Relaxed surfaces of PbTiO4 (P21/c)

Miller indices refer to the conventional cell with roughly a = 7.5 Å, b = 5.2 Å, c = 7.4 Å, beta = 100.0°. A slab's termination, or an adsorbate's site, needn't be the most stable one. Unless it was free, the lattice is the bulk crystal's, which may come from another functional.

A (10-1) slab (32 O, 8 Pb and 8 Ti atoms), relaxed in r2SCAN+rVV10:
48
Lattice="5.0898 0 0 0 9.7083 0 0 0 25.2508" pbc="T T F"
O 0.193 5.941 7.183
O 2.581 3.024 7.479
O 2.062 8.403 7.562
O 5.064 0.963 7.726
Pb 3.748 7.213 7.866
Pb 1.292 4.53 8.434
Ti 3.693 2.046 8.497
Ti 1.058 9.567 8.713
O 2.942 5.678 9.017
O 4.835 3.373 9.224
O 2.662 0.745 9.321
O 4.723 8.384 9.272
O 2.382 3.281 10.134
O 0.136 0.751 10.32
O 0.561 5.788 10.402
O 2.18 8.241 10.499
Pb 3.865 4.701 10.802
Ti 3.759 9.264 10.901
Pb 1.289 2.08 11.5
Ti 1.284 7.071 11.591
O 4.733 8.083 11.982
O 2.976 0.844 12.051
O 4.71 3.275 12.071
O 2.871 6.011 12.056
O 0.38 0.989 13.18
O 2.114 3.42 13.199
O 2.219 7.963 13.195
O 0.357 5.89 13.269
Ti 3.806 6.902 13.659
Pb 3.801 2.185 13.751
Ti 1.331 4.709 14.35
Pb 1.225 9.272 14.449
O 2.909 5.732 14.751
O 4.528 8.185 14.849
O 4.954 3.514 14.931
O 2.708 0.984 15.117
O 2.428 3.52 15.93
O 0.255 0.892 16.027
O 0.367 5.589 15.979
O 2.148 8.295 16.234
Ti 4.032 4.407 16.537
Ti 1.397 2.219 16.753
Pb 3.798 9.443 16.816
Pb 1.341 6.76 17.385
O 0.026 3.302 17.525
O 3.028 5.57 17.689
O 2.509 1.241 17.771
O 4.897 8.033 18.068

A (001) slab (32 O, 8 Pb and 8 Ti atoms), relaxed in r2SCAN+rVV10:
48
Lattice="5.0898 0 0 0 7.4617 0 0 0 29.0531" pbc="T T F"
O 3.49 2.628 7.151
O 4.085 5.957 7.235
Pb 3.656 0.561 7.619
O 1.678 0.037 7.981
Ti 3.944 4.259 8.004
O 0.481 3.739 8.56
O 4.563 0.921 9.46
O 2.959 4.552 9.541
Pb 1.301 7.371 10.026
Ti 1.296 3.795 10.188
O 2.017 2.033 10.317
O 0.357 5.551 10.459
O 3.021 6.859 11.241
O 4.777 3.418 11.276
Pb 3.804 1.567 11.391
Ti 3.922 5.209 11.604
O 0.409 0.436 11.978
O 2.229 4.291 12.108
O 4.781 5.329 13.242
O 2.955 1.683 13.279
Ti 1.34 4.411 13.746
Pb 1.247 0.548 13.874
O 0.512 2.716 14.039
O 2.218 6.175 14.118
O 2.872 4.09 14.935
O 4.577 0.087 15.014
Pb 3.843 2.256 15.179
Ti 3.75 5.854 15.307
O 2.134 1.121 15.774
O 0.309 4.936 15.811
O 2.861 5.974 16.945
O 4.68 2.367 17.075
Ti 1.168 5.056 17.449
Pb 1.285 1.237 17.662
O 2.069 3.406 17.812
O 0.313 6.847 17.777
O 4.733 4.714 18.594
O 3.073 0.771 18.736
Ti 3.794 6.47 18.865
Pb 3.789 2.894 19.027
O 2.131 5.713 19.512
O 0.526 1.882 19.594
O 4.609 6.526 20.493
Ti 1.145 6.006 21.049
O 3.412 2.767 21.072
Pb 1.434 2.242 21.435
O 1.005 4.308 21.818
O 1.6 0.175 21.902

A (10-1) slab (48 O, 12 Pb and 12 Ti atoms), relaxed in r2SCAN+rVV10 with the first 32 atoms held:
72
Lattice="5.0898 0 0 0 9.7083 0 0 0 31.0803" pbc="T T F"
O 3.063 0.91 11.92
O 4.832 8.154 11.905
O 4.68 3.282 12.046
O 2.881 6.021 12.071
O 0.41 0.983 13.204
O 2.209 7.952 13.18
O 2.027 3.354 13.33
O 0.258 5.819 13.346
Pb 3.782 2.175 13.691
Ti 3.697 6.78 13.73
Ti 1.152 4.668 14.435
Pb 1.238 9.272 14.475
O 2.803 5.629 14.819
O 4.572 8.093 14.835
O 2.954 0.757 14.961
O 4.754 3.496 14.986
O 0.336 5.426 16.094
O 2.135 8.166 16.119
O 0.518 0.829 16.245
O 2.287 3.294 16.261
Ti 3.937 4.255 16.645
Pb 3.852 9.358 16.606
Ti 1.392 2.142 17.35
Pb 1.307 6.747 17.389
O 4.832 3.103 17.734
O 3.063 5.568 17.75
O 2.881 0.971 17.901
O 4.68 7.94 17.876
O 2.209 2.901 19.009
O 0.41 5.641 19.034
O 0.258 0.769 19.176
O 2.027 8.012 19.16
O 0.238 5.966 7.167
O 2.622 3.099 7.456
O 2.122 8.443 7.495
O 0.056 1.039 7.656
Pb 3.797 7.248 7.824
Ti 3.757 2.1 8.428
Pb 1.332 4.579 8.448
Ti 1.132 9.633 8.636
O 2.979 5.745 9.013
O 2.744 0.787 9.226
O 4.854 3.423 9.208
O 4.797 8.445 9.19
O 2.377 3.355 10.151
O 0.237 0.791 10.264
O 0.594 5.831 10.397
O 2.267 8.27 10.441
Pb 3.901 4.756 10.782
Ti 3.861 9.305 10.824
Pb 1.307 2.119 11.516
Ti 1.345 7.172 11.543
Ti 3.744 1.75 19.537
Pb 3.783 6.804 19.564
Pb 1.188 4.167 20.299
Ti 1.229 9.326 20.257
O 2.823 0.652 20.64
O 4.496 3.091 20.683
O 4.853 8.131 20.816
O 2.713 5.568 20.929
O 0.293 0.478 21.89
O 0.236 5.5 21.872
O 2.345 8.135 21.854
O 2.111 3.177 22.067
Ti 3.958 8.997 22.445
Pb 3.758 4.344 22.632
Ti 1.333 6.822 22.652
Pb 1.293 1.675 23.257
O 5.034 7.884 23.424
O 2.968 0.48 23.586
O 2.468 5.824 23.624
O 4.852 2.956 23.913
